Relaxed surfaces of ZrTiAl6 (P4/mmm)

Miller indices refer to the conventional cell with roughly a = 3.9 Å, c = 8.8 Å. A slab's termination, or an adsorbate's site, needn't be the most stable one. Unless it was free, the lattice is the bulk crystal's, which may come from another functional.

A (112) slab (24 Al, 4 Ti and 4 Zr atoms), relaxed in RPBE:
32
Lattice="5.5617 0 0 0 10.4757 0 0 0 22.1397" pbc="T T F"
Al 2.781 2.346 7.443
Al 1.328 4.751 7.543
Al 4.234 4.751 7.543
Al 2.781 8.01 7.511
Zr 0 7.492 7.578
Al 1.328 10.293 7.569
Al 4.234 10.293 7.569
Ti 0 2.243 7.689
Zr 2.781 6.093 9.703
Ti 2.781 0.815 9.861
Al 1.392 3.358 9.899
Al 4.169 3.358 9.899
Al 0 5.961 9.939
Al 1.363 8.732 9.909
Al 4.199 8.732 9.909
Al 0 0.787 9.959
Al 1.418 1.884 12.23
Al 4.144 1.884 12.23
Al 2.781 4.656 12.201
Al 1.388 7.259 12.241
Al 4.173 7.259 12.241
Al 2.781 9.83 12.181
Ti 0 9.802 12.279
Zr 0 4.524 12.436
Ti 2.781 8.373 14.451
Al 1.453 0.324 14.571
Al 4.108 0.324 14.571
Al 0 2.606 14.629
Zr 2.781 3.124 14.561
Al 1.453 5.866 14.597
Al 4.108 5.866 14.597
Al 0 8.27 14.696

A (112) slab with H added as an adsorbate (48 Al, 1 H, 8 Ti and 8 Zr atoms), relaxed in RPBE with the first 32 atoms held:
65
Lattice="-11.1234 0 0 -5.5617 -10.4757 0 0 0 22.1397" pbc="T T F"
Al -13.904 -8.129 6.193
Al -8.343 -8.129 6.193
Al -12.451 -5.725 6.293
Al -9.796 -5.725 6.293
Al -6.889 -5.725 6.293
Al -4.234 -5.725 6.293
Zr -11.123 -2.984 6.328
Zr -5.562 -2.984 6.328
Al -8.343 -2.466 6.261
Al -2.781 -2.466 6.261
Al -9.796 -0.183 6.319
Al -6.889 -0.183 6.319
Al -4.234 -0.183 6.319
Al -1.328 -0.183 6.319
Ti -11.123 -8.232 6.439
Ti -5.562 -8.232 6.439
Zr -8.343 -4.383 8.453
Zr -2.781 -4.383 8.453
Ti -13.904 -9.661 8.611
Ti -8.343 -9.661 8.611
Al -12.516 -7.118 8.649
Al -9.731 -7.118 8.649
Al -6.954 -7.118 8.649
Al -4.169 -7.118 8.649
Al -11.123 -9.689 8.709
Al -5.562 -9.689 8.709
Al -11.123 -4.515 8.689
Al -5.562 -4.515 8.689
Al -9.761 -1.743 8.659
Al -6.925 -1.743 8.659
Al -4.199 -1.743 8.659
Al -1.363 -1.743 8.659
Al -8.354 -5.865 10.95
Al -8.344 -0.644 10.927
Al -2.777 -0.643 10.929
Al -15.281 -8.586 10.99
Al -12.546 -8.588 10.978
Al -9.692 -8.582 10.983
Al -6.948 -8.579 11.015
Al -13.917 -5.816 10.956
Al -12.518 -3.218 10.987
Al -9.739 -3.218 10.984
Al -6.957 -3.213 10.978
Al -4.182 -3.224 11.001
Ti -11.119 -0.68 11.014
Ti -5.563 -0.675 11.026
Zr -11.139 -5.947 11.182
Zr -5.573 -5.945 11.163
Ti -8.355 -2.094 13.199
Ti -2.788 -2.103 13.197
Al -12.593 -10.154 13.323
Al -9.665 -10.169 13.318
Al -15.266 -10.102 13.305
Al -6.995 -10.139 13.283
Zr -13.911 -7.357 13.316
Al -12.594 -4.608 13.334
Al -9.688 -4.593 13.328
Al -7.027 -4.598 13.324
Al -11.121 -7.894 13.352
Zr -8.303 -7.352 13.381
Al -4.135 -4.646 13.367
Al -11.133 -2.195 13.444
Al -5.587 -7.727 13.532
Al -5.569 -2.203 13.453
H -6.803 -6.978 14.655

A (112) slab with H added as an adsorbate (48 Al, 1 H, 8 Ti and 8 Zr atoms), relaxed in RPBE with the first 32 atoms held:
65
Lattice="-11.1234 0 0 -5.5617 -10.4757 0 0 0 22.1397" pbc="T T F"
Al -13.904 -8.129 6.193
Al -8.343 -8.129 6.193
Al -12.451 -5.725 6.293
Al -9.796 -5.725 6.293
Al -6.889 -5.725 6.293
Al -4.234 -5.725 6.293
Zr -11.123 -2.984 6.328
Zr -5.562 -2.984 6.328
Al -8.343 -2.466 6.261
Al -2.781 -2.466 6.261
Al -9.796 -0.183 6.319
Al -6.889 -0.183 6.319
Al -4.234 -0.183 6.319
Al -1.328 -0.183 6.319
Ti -11.123 -8.232 6.439
Ti -5.562 -8.232 6.439
Zr -8.343 -4.383 8.453
Zr -2.781 -4.383 8.453
Ti -13.904 -9.661 8.611
Ti -8.343 -9.661 8.611
Al -12.516 -7.118 8.649
Al -9.731 -7.118 8.649
Al -6.954 -7.118 8.649
Al -4.169 -7.118 8.649
Al -11.123 -9.689 8.709
Al -5.562 -9.689 8.709
Al -11.123 -4.515 8.689
Al -5.562 -4.515 8.689
Al -9.761 -1.743 8.659
Al -6.925 -1.743 8.659
Al -4.199 -1.743 8.659
Al -1.363 -1.743 8.659
Al -13.898 -5.824 10.945
Al -8.341 -5.826 10.948
Al -8.347 -0.66 10.934
Al -2.787 -0.647 10.932
Al -15.278 -8.593 10.982
Al -12.543 -8.564 10.954
Al -9.715 -8.591 10.986
Al -6.984 -8.587 10.982
Al -12.505 -3.218 10.999
Al -9.721 -3.217 10.995
Al -6.94 -3.223 10.994
Al -4.163 -3.23 10.977
Ti -11.127 -0.676 11.036
Ti -5.571 -0.68 11.037
Zr -5.559 -5.954 11.17
Zr -11.119 -5.945 11.178
Ti -8.299 -2.077 13.24
Ti -2.787 -2.109 13.204
Al -15.257 -10.129 13.316
Al -12.603 -10.097 13.269
Al -9.695 -10.146 13.307
Al -7.029 -10.141 13.318
Zr -13.914 -7.352 13.304
Zr -8.354 -7.355 13.314
Al -7.023 -4.653 13.343
Al -4.099 -4.64 13.344
Al -11.132 -7.824 13.412
Al -5.576 -7.832 13.399
Al -12.571 -4.624 13.351
Al -9.666 -4.624 13.355
Al -5.549 -2.279 13.398
Al -11.119 -2.216 13.437
H -6.969 -1.264 14.323
